Relaxed structures from a DFT study of these cases:
- a 2-atom Rh cluster on monolayer 1T-HfS2
- a single Rh adatom on monolayer 1T-HfS2
- a 3-atom Rh cluster on monolayer 1T-HfS2

They can include metastable forms and reference structures, such as a clean host or a free molecule. Learned potentials proposed many of the starting structures, and made any amorphous part.

A slab (Hf16RhS32, net moment 1 μB), relaxed in r2SCAN+rVV10:
49
Lattice="14.534 0 0 7.267 12.5868 0 0 0 21.4" pbc="T T F"
S 3.629 2.088 1.957
S 7.282 2.091 1.982
S 10.902 2.099 2.009
S 14.52 2.09 1.992
S 5.445 5.242 1.956
S 16.34 5.245 1.957
S 9.114 5.259 2.015
S 12.681 5.26 2.018
S 7.295 8.41 2.015
S 10.903 8.392 2.011
S 14.509 8.418 2.007
S 18.17 8.408 1.982
S 9.079 11.498 2.018
S 12.728 11.502 2.007
S 16.357 11.542 2.004
S 19.985 11.538 2.009
Hf 3.635 0.01 3.372
Hf 7.266 0.001 3.431
Hf 5.456 3.143 3.404
Hf 16.344 3.143 3.41
Hf 9.083 3.153 3.438
Hf 12.715 3.155 3.439
Hf 7.251 6.284 3.378
Hf 14.543 6.29 3.372
Hf 18.167 6.3 3.404
Hf 5.455 9.436 3.438
Hf 16.351 9.438 3.431
Hf 7.273 12.581 3.439
Hf 10.903 0.001 3.451
Hf 10.893 6.329 3.509
Hf 9.11 9.416 3.509
Hf 12.704 9.432 3.511
S 1.831 1.059 4.85
S 5.447 1.065 4.844
S 3.631 4.194 4.831
S 7.245 4.184 4.848
S 14.55 4.203 4.85
S 5.429 7.329 4.848
S 16.363 7.331 4.844
S 9.079 1.052 4.876
S 12.726 1.054 4.878
S 10.899 4.194 4.898
S 7.265 10.489 4.898
S 14.545 10.495 4.894
S 18.168 10.483 4.876
S 8.926 7.252 4.968
S 12.84 7.299 4.95
S 10.924 10.616 4.95
Rh 10.87 8.374 5.501

A slab (Hf16RhS32, net moment 1 μB), relaxed in PBEsol:
49
Lattice="14.3895 0 0 7.1948 12.4617 0 0 0 21.1873" pbc="T T F"
S 3.598 2.074 1.921
S 7.206 2.07 1.945
S 14.378 2.071 1.944
S 5.401 5.195 1.925
S 16.186 5.194 1.921
S 17.986 8.321 1.945
S 10.791 2.074 1.964
S 9.023 5.203 1.967
S 12.559 5.204 1.966
S 7.219 8.328 1.967
S 10.793 8.308 1.952
S 14.363 8.332 1.966
S 8.988 11.39 1.965
S 12.599 11.387 1.966
S 16.191 11.425 1.964
S 19.783 11.424 1.964
Hf 3.599 0.009 3.344
Hf 14.398 6.228 3.345
Hf 10.792 0 3.418
Hf 5.403 3.114 3.381
Hf 8.993 3.12 3.402
Hf 12.591 3.121 3.4
Hf 16.183 3.112 3.379
Hf 7.191 6.229 3.353
Hf 17.989 6.237 3.381
Hf 5.4 9.344 3.402
Hf 16.183 9.343 3.401
Hf 7.2 12.459 3.399
Hf 14.384 12.459 3.401
Hf 10.793 6.259 3.46
Hf 9.017 9.333 3.46
Hf 12.566 9.332 3.466
S 12.599 1.043 4.85
S 1.804 1.052 4.826
S 5.392 1.052 4.827
S 7.181 4.149 4.83
S 3.597 4.154 4.815
S 14.404 4.152 4.827
S 5.385 7.26 4.83
S 16.198 7.259 4.827
S 8.986 1.041 4.851
S 10.792 4.151 4.865
S 8.872 7.2 4.928
S 12.712 7.193 4.925
S 7.192 10.386 4.865
S 14.39 10.385 4.867
S 17.986 10.377 4.851
S 10.786 10.528 4.924
Rh 10.795 8.31 5.437

A slab (Hf16RhS32, net moment 1 μB), relaxed in rev-vdW-DF2:
49
Lattice="14.5171 0 0 7.2586 12.5722 0 0 0 21.3752" pbc="T T F"
S 3.629 2.095 1.939
S 5.446 5.24 1.943
S 16.331 5.238 1.94
S 7.271 2.089 1.97
S 10.887 2.093 1.992
S 14.504 2.088 1.97
S 9.108 5.251 1.996
S 12.666 5.251 1.995
S 7.287 8.405 1.996
S 10.888 8.381 1.99
S 14.487 8.408 1.993
S 18.147 8.396 1.97
S 9.066 11.487 1.994
S 12.711 11.485 1.993
S 16.335 11.526 1.991
S 19.958 11.525 1.992
Hf 3.631 0.014 3.36
Hf 10.888 0 3.45
Hf 5.452 3.141 3.408
Hf 9.073 3.148 3.434
Hf 12.702 3.149 3.432
Hf 16.325 3.139 3.408
Hf 7.251 6.282 3.369
Hf 14.53 6.28 3.361
Hf 18.148 6.294 3.408
Hf 5.448 9.427 3.434
Hf 16.327 9.426 3.43
Hf 7.263 12.569 3.432
Hf 14.512 12.57 3.43
Hf 10.888 6.318 3.506
Hf 9.1 9.413 3.506
Hf 12.675 9.413 3.508
S 3.629 4.191 4.844
S 1.823 1.062 4.857
S 5.438 1.062 4.856
S 9.066 1.05 4.886
S 12.71 1.052 4.886
S 7.242 4.187 4.86
S 10.888 4.186 4.905
S 14.534 4.19 4.857
S 5.432 7.322 4.86
S 16.341 7.321 4.856
S 7.255 10.479 4.905
S 14.519 10.478 4.904
S 18.145 10.469 4.886
S 8.942 7.258 4.967
S 12.834 7.254 4.961
S 10.884 10.63 4.96
Rh 10.89 8.383 5.495

A slab (Hf16Rh2S32), relaxed in r2SCAN+rVV10:
50
Lattice="14.534 0 0 7.267 12.5868 0 0 0 21.4" pbc="T T F"
S 7.216 2.089 1.943
S 10.913 2.098 1.949
S 5.417 5.204 1.943
S 9.011 5.202 1.854
S 12.769 5.246 1.894
S 7.273 8.402 1.949
S 10.928 8.435 1.894
S 14.531 2.099 2.05
S 18.152 8.39 1.958
S 9.084 11.535 2.049
S 16.342 11.525 1.958
S 20.002 11.548 1.984
S 3.563 2.057 2.064
S 16.289 5.216 2.067
S 14.471 8.355 2.067
S 12.661 11.498 2.067
Hf 10.855 6.267 3.182
Hf 9.051 3.127 3.33
Hf 7.234 6.275 3.33
Hf 10.9 0.016 3.393
Hf 5.425 3.132 3.441
Hf 12.692 3.207 3.427
Hf 18.155 6.285 3.388
Hf 5.464 9.432 3.393
Hf 9.123 9.388 3.427
Hf 16.376 9.455 3.421
Hf 14.52 12.58 3.388
Hf 16.316 3.136 3.51
Hf 14.517 6.321 3.533
Hf 12.733 9.411 3.533
Hf 10.874 12.562 3.51
Hf 21.782 12.576 3.474
S 9.073 1.068 4.807
S 7.258 4.19 4.804
S 10.793 4.178 4.821
S 5.462 7.323 4.807
S 9.015 7.258 4.821
S 18.179 10.495 4.836
S 1.787 1.032 4.941
S 5.46 1.047 4.881
S 12.676 1.066 4.861
S 3.636 4.205 4.881
S 16.444 7.357 4.87
S 7.261 10.444 4.861
S 14.593 10.562 4.87
S 14.47 4.175 4.99
S 10.851 10.444 4.99
Rh 12.544 5.711 5.229
Rh 11.217 8.008 5.229
S 13.428 7.753 5.57

A slab (Hf16Rh2S32), relaxed in PBEsol:
50
Lattice="14.3895 0 0 7.1948 12.4617 0 0 0 21.1873" pbc="T T F"
S 8.907 5.142 1.8
S 12.641 5.184 1.84
S 10.81 8.355 1.84
S 7.141 2.071 1.902
S 10.81 2.078 1.918
S 5.364 5.149 1.902
S 7.204 8.323 1.918
S 17.983 8.308 1.914
S 16.186 11.42 1.914
S 3.515 2.03 2.033
S 14.381 2.076 2.027
S 16.136 5.154 2.013
S 14.337 8.277 1.989
S 8.988 11.416 2.026
S 12.531 11.397 2.013
S 19.811 11.438 1.958
Hf 10.735 6.198 3.116
Hf 8.962 3.098 3.305
Hf 7.164 6.212 3.305
Hf 10.793 0.021 3.368
Hf 5.367 3.099 3.407
Hf 12.562 3.181 3.42
Hf 17.978 6.222 3.353
Hf 5.415 9.337 3.368
Hf 9.036 9.288 3.419
Hf 16.221 9.365 3.372
Hf 14.377 12.459 3.353
Hf 16.146 3.106 3.493
Hf 14.381 6.259 3.453
Hf 12.611 9.325 3.453
Hf 10.763 12.43 3.492
Hf 21.567 12.452 3.462
S 8.979 1.055 4.788
S 7.18 4.146 4.783
S 10.664 4.157 4.793
S 5.403 7.248 4.788
S 8.932 7.157 4.792
S 16.266 7.287 4.829
S 14.443 10.444 4.829
S 17.992 10.387 4.813
S 1.772 1.023 4.934
S 5.413 1.034 4.859
S 12.544 1.062 4.855
S 3.602 4.17 4.859
S 7.192 10.332 4.855
S 14.331 4.157 4.963
S 10.766 10.332 4.962
Rh 12.426 5.634 5.182
Rh 11.092 7.945 5.182
S 13.303 7.681 5.489

A slab (Hf16Rh2S32), relaxed in rev-vdW-DF2:
50
Lattice="14.5171 0 0 7.2586 12.5722 0 0 0 21.3752" pbc="T T F"
S 8.999 5.196 1.829
S 7.205 2.087 1.92
S 10.906 2.094 1.938
S 5.41 5.196 1.92
S 12.753 5.236 1.879
S 7.267 8.398 1.937
S 10.911 8.426 1.879
S 18.134 8.384 1.942
S 16.327 11.513 1.942
S 3.555 2.052 2.042
S 14.506 2.094 2.041
S 16.27 5.209 2.043
S 14.455 8.346 2.044
S 9.067 11.516 2.041
S 12.647 11.486 2.043
S 19.982 11.537 1.977
Hf 10.838 6.258 3.17
Hf 9.039 3.122 3.319
Hf 7.223 6.267 3.319
Hf 10.889 0.02 3.396
Hf 5.418 3.128 3.435
Hf 12.676 3.208 3.442
Hf 18.135 6.277 3.378
Hf 5.462 9.42 3.396
Hf 9.117 9.373 3.442
Hf 16.362 9.446 3.416
Hf 14.504 12.566 3.378
Hf 16.295 3.132 3.503
Hf 14.504 6.314 3.518
Hf 12.72 9.404 3.518
Hf 10.86 12.547 3.503
Hf 21.757 12.561 3.482
S 9.058 1.068 4.815
S 7.247 4.184 4.807
S 10.764 4.176 4.831
S 8.998 7.234 4.831
S 5.454 7.311 4.815
S 18.155 10.482 4.849
S 5.455 1.045 4.885
S 12.658 1.067 4.882
S 3.633 4.202 4.885
S 16.424 7.346 4.875
S 7.253 10.429 4.882
S 14.574 10.55 4.875
S 1.79 1.033 4.953
S 14.465 4.171 5.001
S 10.845 10.441 5.001
Rh 12.534 5.693 5.237
Rh 11.198 8.008 5.237
S 13.425 7.751 5.567

A slab (Hf16Rh3S32, net moment 1 μB), relaxed in r2SCAN+rVV10:
51
Lattice="14.534 0 0 7.267 12.5868 0 0 0 21.4" pbc="T T F"
S 10.903 8.384 1.818
S 9.079 11.543 1.818
S 12.73 11.546 1.781
S 7.198 8.351 1.941
S 7.261 2.111 1.968
S 10.903 2.099 1.977
S 14.543 2.112 1.973
S 3.634 2.169 1.956
S 5.438 5.245 2.021
S 9.076 5.244 1.97
S 12.734 5.245 1.972
S 16.363 5.252 2.031
S 14.596 8.356 1.957
S 18.162 8.38 2.021
S 16.359 11.525 1.968
S 19.98 11.531 1.97
Hf 9.066 9.43 3.222
Hf 12.718 9.456 3.252
Hf 10.916 12.58 3.251
Hf 14.483 12.557 3.349
Hf 10.892 0.004 3.41
Hf 1.818 3.135 3.433
Hf 5.45 3.126 3.43
Hf 9.083 3.137 3.41
Hf 12.718 3.147 3.42
Hf 7.26 6.28 3.414
Hf 10.906 6.322 3.365
Hf 14.524 6.301 3.433
Hf 19.969 9.441 3.415
Hf 16.332 9.45 3.431
Hf 7.294 12.578 3.366
Hf 18.16 6.289 3.507
S 9.05 1.03 4.824
S 12.744 1.032 4.83
S 10.899 4.227 4.83
S 9.107 7.375 4.835
S 7.307 10.492 4.836
S 1.836 1.027 4.86
S 5.441 1.024 4.857
S 3.636 4.17 4.893
S 7.277 4.195 4.857
S 14.525 4.191 4.861
S 5.477 7.357 4.884
S 12.708 7.37 4.861
S 16.33 7.357 4.893
S 14.508 10.493 4.858
S 18.172 10.498 4.857
Rh 10.9 8.972 5.202
Rh 9.588 11.247 5.202
Rh 12.243 11.264 5.216
S 10.922 10.501 6.897

A slab (Hf16Rh3S32, net moment 0.5 μB), relaxed in PBEsol:
51
Lattice="14.3895 0 0 7.1948 12.4617 0 0 0 21.1873" pbc="T T F"
S 12.606 11.432 1.743
S 10.794 8.292 1.754
S 8.98 11.432 1.754
S 7.191 2.093 1.932
S 10.795 2.078 1.948
S 14.394 2.09 1.94
S 3.595 2.169 1.902
S 8.984 5.19 1.936
S 12.605 5.189 1.94
S 7.112 8.26 1.894
S 14.468 8.26 1.902
S 16.2 11.412 1.933
S 19.779 11.416 1.937
S 5.384 5.196 1.979
S 16.196 5.197 1.986
S 17.984 8.296 1.979
Hf 3.601 0.017 3.174
Hf 8.97 9.333 3.161
Hf 12.607 9.342 3.174
Hf 10.793 6.269 3.341
Hf 7.228 12.444 3.341
Hf 14.353 12.441 3.329
Hf 10.79 0.002 3.387
Hf 1.797 3.109 3.405
Hf 5.397 3.107 3.401
Hf 8.994 3.113 3.387
Hf 12.59 3.115 3.393
Hf 7.194 6.226 3.394
Hf 14.383 6.233 3.405
Hf 19.782 9.348 3.395
Hf 16.182 9.352 3.401
Hf 17.984 6.229 3.476
S 1.836 1.008 4.827
S 5.367 1.008 4.821
S 8.956 1.017 4.811
S 12.625 1.016 4.815
S 14.382 4.15 4.846
S 7.202 4.151 4.842
S 10.79 4.195 4.815
S 9.003 7.318 4.814
S 12.583 7.317 4.827
S 7.242 10.369 4.814
S 14.349 10.375 4.821
S 17.988 10.392 4.842
S 3.599 4.128 4.871
S 5.421 7.283 4.866
S 16.166 7.284 4.871
Rh 10.788 8.851 5.164
Rh 9.462 11.149 5.164
Rh 12.129 11.157 5.166
S 10.802 10.39 6.816

A slab (Hf16Rh3S32, net moment 0.5 μB), relaxed in rev-vdW-DF2:
51
Lattice="14.5171 0 0 7.2586 12.5722 0 0 0 21.3752" pbc="T T F"
S 10.891 8.376 1.806
S 9.07 11.53 1.806
S 12.711 11.529 1.785
S 3.628 2.17 1.933
S 7.189 8.341 1.921
S 14.581 8.343 1.934
S 7.256 2.107 1.952
S 10.891 2.097 1.966
S 14.522 2.107 1.958
S 5.432 5.241 1.992
S 9.068 5.237 1.955
S 12.715 5.237 1.958
S 16.341 5.244 2.003
S 18.143 8.37 1.992
S 16.341 11.516 1.952
S 19.957 11.52 1.955
Hf 3.637 0.007 3.246
Hf 9.051 9.416 3.223
Hf 12.712 9.432 3.247
Hf 10.883 0.004 3.411
Hf 1.815 3.136 3.424
Hf 5.445 3.131 3.417
Hf 9.075 3.136 3.411
Hf 12.702 3.143 3.419
Hf 7.252 6.275 3.407
Hf 10.89 6.318 3.367
Hf 14.51 6.29 3.424
Hf 16.322 9.436 3.418
Hf 19.949 9.429 3.407
Hf 14.476 12.548 3.355
Hf 7.287 12.558 3.367
Hf 18.14 6.283 3.497
S 9.042 1.029 4.84
S 12.731 1.03 4.845
S 10.887 4.225 4.845
S 1.834 1.032 4.87
S 5.436 1.034 4.866
S 3.632 4.168 4.894
S 7.266 4.19 4.864
S 14.512 4.188 4.87
S 5.467 7.347 4.886
S 16.313 7.348 4.894
S 9.082 7.36 4.851
S 12.699 7.358 4.87
S 7.286 10.472 4.852
S 14.502 10.476 4.867
S 18.15 10.483 4.864
Rh 10.885 8.94 5.223
Rh 9.555 11.243 5.223
Rh 12.231 11.252 5.228
S 10.897 10.482 6.905
